Relaxed crystal structures

Ag2Ga2SeS3 (C2), relaxed in r2SCAN+rVV10:
{"group": "C2", "cell": {"a": 11.921, "b": 5.733, "c": 5.858, "beta": 118.66}, "sites": [["Ag", "4c", 0.1358, 0, 0.8707], ["Ga", "4c", 0.1257, 0.4829, 0.3797], ["Se", "2a", 0, 0.7127, 0], ["S", "2b", 0, 0.2725, 0.5], ["S", "4c", 0.2485, 0.2318, 0.2908]]}
